Relaxed structures from a DFT study of an O vacancy holding one H in amorphous In-Ga-Zn oxide (In:Ga:Zn = 3:2:1)

They can include metastable forms and reference structures, such as a clean host or a free molecule. Learned potentials proposed many of the starting structures, and made any amorphous part.

A periodic cell (Ga24HIn36O101Zn12, charge +1), relaxed in HSE06:
174
Lattice="13.0718 0 0 0 13.0718 0 0 0 13.0718" pbc="T T T"
In 1.884 12.65 0.244
O 8.982 1.525 0.325
O 9.505 6.631 0.309
Ga 5.981 8.922 0.306
O 2.195 10.584 0.331
O 3.654 2.674 0.401
O 10.997 3.894 0.382
In 12.617 2.696 0.47
Ga 11.109 5.718 0.487
Zn 9.726 8.524 0.547
O 7.816 9.196 0.53
Zn 9.175 3.416 0.775
O 6.549 6.261 0.89
Ga 1.041 9.409 1.145
O 11.726 0.937 1.244
Ga 2.38 3.74 1.235
O 3.034 5.54 1.288
O 7.394 12.162 1.443
Ga 5.167 2.288 1.486
O 12.652 10.555 1.615
O 1.017 7.66 1.709
Ga 5.844 11.297 1.716
H 5.858 3.674 1.862
O 1.883 0.2 2.203
O 0.59 3.283 2.2
O 11.603 6.007 2.225
O 5.699 9.312 2.157
O 8.639 4.01 2.546
O 9.833 9.017 2.499
O 4.246 11.477 2.481
In 7.132 5.415 2.72
O 5.105 1.273 3.026
O 3.006 3.458 3.02
In 7.726 9.031 3.029
O 1.976 9.836 2.975
Ga 11.454 0.643 3.055
Ga 3.905 9.478 3.13
O 10.344 12.271 3.069
Zn 8.391 12.655 3.107
In 11.274 10.359 3.202
O 8.301 6.977 3.417
In 1.174 11.717 3.387
In 12.644 4.687 3.479
In 3.423 5.651 3.492
O 3.385 7.711 3.506
O 11.039 2.376 3.638
In 10.505 7.169 3.638
In 1.444 1.928 3.657
Ga 9.27 2.865 3.804
In 1.189 7.925 3.814
O 8.188 1.377 3.905
O 5.468 5.093 3.851
O 7.59 11.022 3.853
O 13.012 0.495 4.066
O 1.3 5.81 4.148
O 12.159 8.521 4.059
In 4.229 12.646 4.155
In 4.478 2.801 4.405
O 12.639 11.139 4.619
O 11.253 5.491 4.796
O 4.425 10.112 4.766
O 3.038 1.319 4.879
O 0.279 3.274 5.066
O 7.252 8.805 5.123
O 2.379 11.772 5.17
O 3.513 4.561 5.476
Zn 8.047 7.131 5.594
Ga 7.813 10.552 5.625
O 9.465 3.118 5.67
In 11.52 2.431 5.831
O 9.911 7.548 5.806
In 7.568 1.703 5.86
O 5.849 2.921 5.924
O 1.358 8.614 5.946
Zn 5.452 8.991 5.909
Zn 12.64 9.555 5.854
Zn 2.791 9.925 5.863
Ga 12.719 12.576 5.942
In 1.513 4.744 6.037
O 11.082 0.392 6.146
In 5.523 5.155 6.067
O 4.924 12.87 6.143
O 7.548 5.428 6.171
O 9.556 10.45 6.189
O 5.034 7.168 6.314
O 7.842 12.703 6.307
Ga 11.34 6.403 6.407
In 2.836 0.105 6.707
O 0.818 0.699 6.779
O 13.046 5.731 7.034
O 11.946 8.184 7.163
O 6.63 10.471 7.19
O 12.593 11.139 7.153
In 9.803 12.232 7.215
Ga 6.241 12.284 7.245
In 8.773 4.343 7.359
O 3.866 9.27 7.466
In 9.993 8.861 7.594
O 8.002 2.449 7.768
O 10.437 5.495 7.787
In 0.731 7.599 7.838
O 11.947 2.697 7.927
O 1.994 3.96 7.921
Ga 4.186 7.339 7.901
O 3.134 1.504 8.242
O 4.886 5.245 8.194
In 0.915 2.167 8.268
O 8.134 8.135 8.289
In 3.978 3.368 8.429
O 2.524 6.78 8.412
O 2.934 11.987 8.535
O 10.367 10.632 8.803
O 6.536 0.032 8.851
O 9.373 0.209 8.934
Ga 3.663 10.355 8.917
Ga 12.184 11.125 8.93
In 11.94 4.746 9.016
Ga 6.968 1.805 9.12
In 6.729 9.305 9.197
O 8.075 4.988 9.356
In 10.798 1.543 9.491
O 5.238 7.663 9.453
O 12.199 12.906 9.487
O 5.686 3.021 9.558
O 0.04 6.54 9.637
Zn 8.853 6.878 9.669
Ga 2.988 0.305 9.822
O 10.443 7.923 9.794
O 5.272 10.666 9.797
In 1.87 5.37 9.863
In 6.11 5.666 9.876
O 12.977 9.838 9.95
Zn 8.079 12.234 9.874
O 10.416 3.548 9.971
O 1.332 1.206 10.114
O 0.39 3.757 10.091
O 2.753 9.336 10.107
O 3.029 3.541 10.513
Zn 9.849 9.671 10.513
O 8.049 10.377 10.594
O 4.503 0.846 10.745
O 8.025 2.093 10.665
Ga 8.761 3.815 10.656
Zn 3.762 7.962 10.892
In 12.198 7.993 11.014
Ga 12.986 0.349 11.112
O 7.451 6.942 11.085
Ga 1.498 2.867 11.343
In 1.486 10.33 11.359
In 5.098 12.037 11.363
O 2.835 12.135 11.379
In 4.766 2.797 11.54
O 2.716 6.376 11.546
O 11.426 1.317 11.582
O 5.405 4.812 11.627
O 7.209 12.694 11.608
O 0.126 11.913 12.132
O 10.812 9.299 12.213
Ga 7.567 1.285 12.296
O 8.329 4.347 12.334
O 12.32 6.328 12.36
O 0.704 8.629 12.356
O 0.955 1.454 12.531
O 4.735 7.96 12.577
Ga 7.877 6.115 12.65
O 10.034 11.894 12.744
O 1.192 4.085 12.831
In 8.076 11.146 12.761
O 5.674 10.769 12.939
Ga 10.483 0.554 13.014
O 6.012 1.822 12.974
In 1.22 6.543 13.05
Zn 11.716 10.867 12.965
In 4.567 5.961 13.054
